Relaxed crystal structures

Mn2SiO5 (Pnnm), relaxed in r2SCAN:
{"group": "Pnnm", "cell": {"a": 8.342, "b": 8.04, "c": 5.746}, "sites": [["Mn", "4e", 0, 0, 0.2449], ["Mn", "4g", 0.3792, 0.1386, 0.5], ["Si", "4g", 0.2495, 0.2567, 0], ["O", "4g", 0.422, 0.366, 0.5], ["O", "4g", 0.4197, 0.3628, 0], ["O", "4g", 0.1105, 0.4027, 0], ["O", "8h", 0.2322, 0.1462, 0.2332]]}

SiTeO5 (C2/c), relaxed in r2SCAN:
{"group": "C2/c", "cell": {"a": 6.686, "b": 8.181, "c": 7.061, "beta": 115.68}, "sites": [["Te", "4b", 0, 0.5, 0], ["Si", "4e", 0, 0.1746, 0.25], ["O", "8f", 0.1968, 0.0601, 0.4124], ["O", "8f", 0.0974, 0.2908, 0.1218], ["O", "4e", 0, 0.5896, 0.25]]}

Tl2SiO5 (C2/c), relaxed in r2SCAN:
{"group": "C2/c", "cell": {"a": 14.08, "b": 6.801, "c": 10.636, "beta": 121.28}, "sites": [["Tl", "8f", 0.544, 0.7543, 0.4836], ["Tl", "8f", 0.1464, 0.3879, 0.8425], ["Si", "8f", 0.3219, 0.5951, 0.1903], ["O", "8f", 0.4194, 0.53, 0.3558], ["O", "8f", 0.3673, 0.7819, 0.1391], ["O", "8f", 0.2105, 0.6619, 0.1896], ["O", "8f", 0.2993, 0.4175, 0.0747], ["O", "8f", 0.0098, 0.4149, 0.8878]]}

Si5O(AsO4)6 (R-3), relaxed in r2SCAN:
{"group": "R-3", "cell": {"a": 8.068, "c": 25.18}, "sites": [["Si", "3a", 0, 0, 0], ["Si", "6c", 0, 0, 0.1802], ["Si", "6c", 0, 0, 0.4362], ["As", "18f", 0.282, 0.2608, 0.0936], ["O", "3b", 0, 0, 0.5], ["O", "18f", 0.1094, 0.2106, 0.139], ["O", "18f", 0.2103, 0.1311, 0.0384], ["O", "18f", 0.3645, 0.4972, 0.0786], ["O", "18f", 0.4631, 0.2341, 0.1133]]}

Si5O(AsO4)6 (R3), relaxed in r2SCAN:
{"group": "R3", "cell": {"a": 8.116, "c": 25.201}, "sites": [["As", "3a", 0, 0, 0], ["As", "3a", 0, 0, 0.1907], ["As", "3a", 0, 0, 0.8303], ["Si", "3a", 0, 0, 0.4426], ["Si", "3a", 0, 0, 0.5703], ["As", "9b", 0.2834, 0.2645, 0.0987], ["Si", "9b", 0.7145, 0.7281, 0.9123], ["O", "3a", 0, 0, 0.5054], ["O", "9b", 0.1102, 0.2145, 0.1439], ["O", "9b", 0.2152, 0.1316, 0.0435], ["O", "9b", 0.3631, 0.4979, 0.0836], ["O", "9b", 0.4632, 0.2324, 0.1165], ["O", "9b", 0.8797, 0.7857, 0.8671], ["O", "9b", 0.7882, 0.8602, 0.9647], ["O", "9b", 0.6423, 0.5072, 0.9248], ["O", "9b", 0.5446, 0.763, 0.8927]]}

Si5O(AsO4)6 (P1), relaxed in r2SCAN:
{"group": "P1", "cell": {"a": 9.634, "b": 9.612, "c": 9.611, "alpha": 49.82, "beta": 49.83, "gamma": 49.87}, "sites": [["As", "1a", 0, 0, 0], ["As", "1a", 0.1954, 0.1971, 0.1584], ["As", "1a", 0.8351, 0.8361, 0.7988], ["Si", "1a", 0.4387, 0.4587, 0.4182], ["Si", "1a", 0.566, 0.585, 0.546], ["As", "1a", 0.3833, 0.0912, 0.8053], ["As", "1a", 0.8331, 0.3932, 0.0598], ["Si", "1a", 0.0821, 0.847, 0.3605], ["Si", "1a", 0.6283, 0.9378, 0.1543], ["Si", "1a", 0.1833, 0.6374, 0.906], ["As", "1a", 0.9289, 0.1951, 0.6062], ["O", "1a", 0.5172, 0.5032, 0.4848], ["O", "1a", 0.2555, 0.2617, 0.8989], ["O", "1a", 0.9257, 0.2755, 0.2265], ["O", "1a", 0.2346, 0.9533, 0.2304], ["O", "1a", 0.7466, 0.7853, 0.0517], ["O", "1a", 0.0788, 0.7668, 0.752], ["O", "1a", 0.7615, 0.1017, 0.7262], ["O", "1a", 0.2622, 0.9683, 0.8857], ["O", "1a", 0.9117, 0.265, 0.944], ["O", "1a", 0.9709, 0.9206, 0.2377], ["O", "1a", 0.757, 0.0441, 0.0786], ["O", "1a", 0.1058, 0.7584, 0.021], ["O", "1a", 0.0484, 0.1138, 0.7314], ["O", "1a", 0.4444, 0.2323, 0.5573], ["O", "1a", 0.5849, 0.4627, 0.1927], ["O", "1a", 0.2222, 0.612, 0.4197], ["O", "1a", 0.5659, 0.8021, 0.3894], ["O", "1a", 0.4172, 0.5804, 0.7657], ["O", "1a", 0.793, 0.4424, 0.5403], ["O", "1a", 0.5818, 0.8997, 0.8544], ["O", "1a", 0.8884, 0.5876, 0.8586], ["O", "1a", 0.9017, 0.8965, 0.5528], ["O", "1a", 0.4395, 0.125, 0.1007], ["O", "1a", 0.133, 0.4447, 0.0855], ["O", "1a", 0.1265, 0.1399, 0.4108]]}
